Relaxed structures: In2Sb4O8BrCl

In In2Sb4O8BrCl, every In atom was replaced by Sc or Bi. Each began in the structure of In2Sb4O8BrCl, and the atoms and the lattice relaxed within its symmetry.

In2Sb4O8BrCl (I4/mmm), relaxed in rSCAN (VASP):
{"group": "I4/mmm", "cell": {"a": 5.264, "c": 17.805}, "sites": [["Br", "2b", 0, 0, 0.5], ["Cl", "2a", 0, 0, 0], ["In", "4e", 0, 0, 0.25], ["O", "16m", 0.2499, 0.2499, 0.1747], ["Sb", "8g", 0, 0.5, 0.1149]]}

In2Sb4O8BrCl (I4/mmm), relaxed in AM05 (SIESTA):
{"group": "I4/mmm", "cell": {"a": 5.323, "c": 17.528}, "sites": [["Br", "2b", 0, 0, 0.5], ["Cl", "2a", 0, 0, 0], ["In", "4e", 0, 0, 0.2499], ["O", "16m", 0.2499, 0.2499, 0.1736], ["Sb", "8g", 0, 0.5, 0.1104]]}

Sc2Sb4O8BrCl (I4/mmm), relaxed in PBEsol (VASP):
{"group": "I4/mmm", "cell": {"a": 5.203, "c": 17.301}, "sites": [["Br", "2b", 0, 0, 0.5], ["Cl", "2a", 0, 0, 0], ["O", "16m", 0.2498, 0.2498, 0.1759], ["Sb", "8g", 0, 0.5, 0.1132], ["Sc", "4e", 0, 0, 0.2498]]}

Sc2Sb4O8BrCl (I4/mmm), relaxed in rSCAN (VASP):
{"group": "I4/mmm", "cell": {"a": 5.208, "c": 17.661}, "sites": [["Br", "2b", 0, 0, 0.5], ["Cl", "2a", 0, 0, 0], ["O", "16m", 0.2498, 0.2498, 0.1769], ["Sb", "8g", 0, 0.5, 0.1162], ["Sc", "4e", 0, 0, 0.2498]]}

Sc2Sb4O8BrCl (I4/mmm), relaxed in AM05 (SIESTA):
{"group": "I4/mmm", "cell": {"a": 5.249, "c": 17.356}, "sites": [["Br", "2b", 0, 0, 0.5], ["Cl", "2a", 0, 0, 0], ["O", "16m", 0.2498, 0.2498, 0.1768], ["Sb", "8g", 0, 0.5, 0.1121], ["Sc", "4e", 0, 0, 0.2498]]}

Bi2Sb4O8BrCl (I4/mmm), relaxed in PBEsol (VASP):
{"group": "I4/mmm", "cell": {"a": 5.411, "c": 17.799}, "sites": [["Bi", "4e", 0, 0, 0.2493], ["Br", "2b", 0, 0, 0.5], ["Cl", "2a", 0, 0, 0], ["O", "16m", 0.2496, 0.2496, 0.1647], ["Sb", "8g", 0, 0.5, 0.1069]]}

Bi2Sb4O8BrCl (I4/mmm), relaxed in rSCAN (VASP):
{"group": "I4/mmm", "cell": {"a": 5.413, "c": 18.156}, "sites": [["Bi", "4e", 0, 0, 0.2487], ["Br", "2b", 0, 0, 0.5], ["Cl", "2a", 0, 0, 0], ["O", "16m", 0.2494, 0.2494, 0.166], ["Sb", "8g", 0, 0.5, 0.1099]]}

Bi2Sb4O8BrCl (I4/mmm), relaxed in AM05 (SIESTA):
{"group": "I4/mmm", "cell": {"a": 5.465, "c": 17.839}, "sites": [["Bi", "4e", 0, 0, 0.2497], ["Br", "2b", 0, 0, 0.5], ["Cl", "2a", 0, 0, 0], ["O", "16m", 0.2498, 0.2498, 0.1649], ["Sb", "8g", 0, 0.5, 0.1054]]}

Bi2Sb4O8BrCl (I4/mmm), held on the lattice of In2Sb4O8BrCl, relaxed in r2SCAN (VASP):
{"group": "I4/mmm", "cell": {"a": 5.273, "c": 17.812}, "sites": [["Bi", "4e", 0, 0, 0.2493], ["Br", "2b", 0, 0, 0.5], ["Cl", "2a", 0, 0, 0], ["O", "16m", 0.2497, 0.2497, 0.1638], ["Sb", "8g", 0, 0.5, 0.1052]]}

Bi2Sb4O8BrCl (I4/mmm), held on the lattice of In2Sb4O8BrCl, relaxed in PBEsol (VASP):
{"group": "I4/mmm", "cell": {"a": 5.268, "c": 17.46}, "sites": [["Bi", "4e", 0, 0, 0.2495], ["Br", "2b", 0, 0, 0.5], ["Cl", "2a", 0, 0, 0], ["O", "16m", 0.2497, 0.2497, 0.1626], ["Sb", "8g", 0, 0.5, 0.1024]]}

Bi2Sb4O8BrCl (I4/mmm), held on the lattice of In2Sb4O8BrCl, relaxed in rSCAN (VASP):
{"group": "I4/mmm", "cell": {"a": 5.264, "c": 17.806}, "sites": [["Bi", "4e", 0, 0, 0.2493], ["Br", "2b", 0, 0, 0.5], ["Cl", "2a", 0, 0, 0], ["O", "16m", 0.2497, 0.2497, 0.1638], ["Sb", "8g", 0, 0.5, 0.1053]]}

Bi2Sb4O8BrCl (I4/mmm), held on the lattice of In2Sb4O8BrCl, relaxed in AM05 (SIESTA):
{"group": "I4/mmm", "cell": {"a": 5.323, "c": 17.528}, "sites": [["Bi", "4e", 0, 0, 0.2497], ["Br", "2b", 0, 0, 0.5], ["Cl", "2a", 0, 0, 0], ["O", "16m", 0.2499, 0.2499, 0.1629], ["Sb", "8g", 0, 0.5, 0.1011]]}
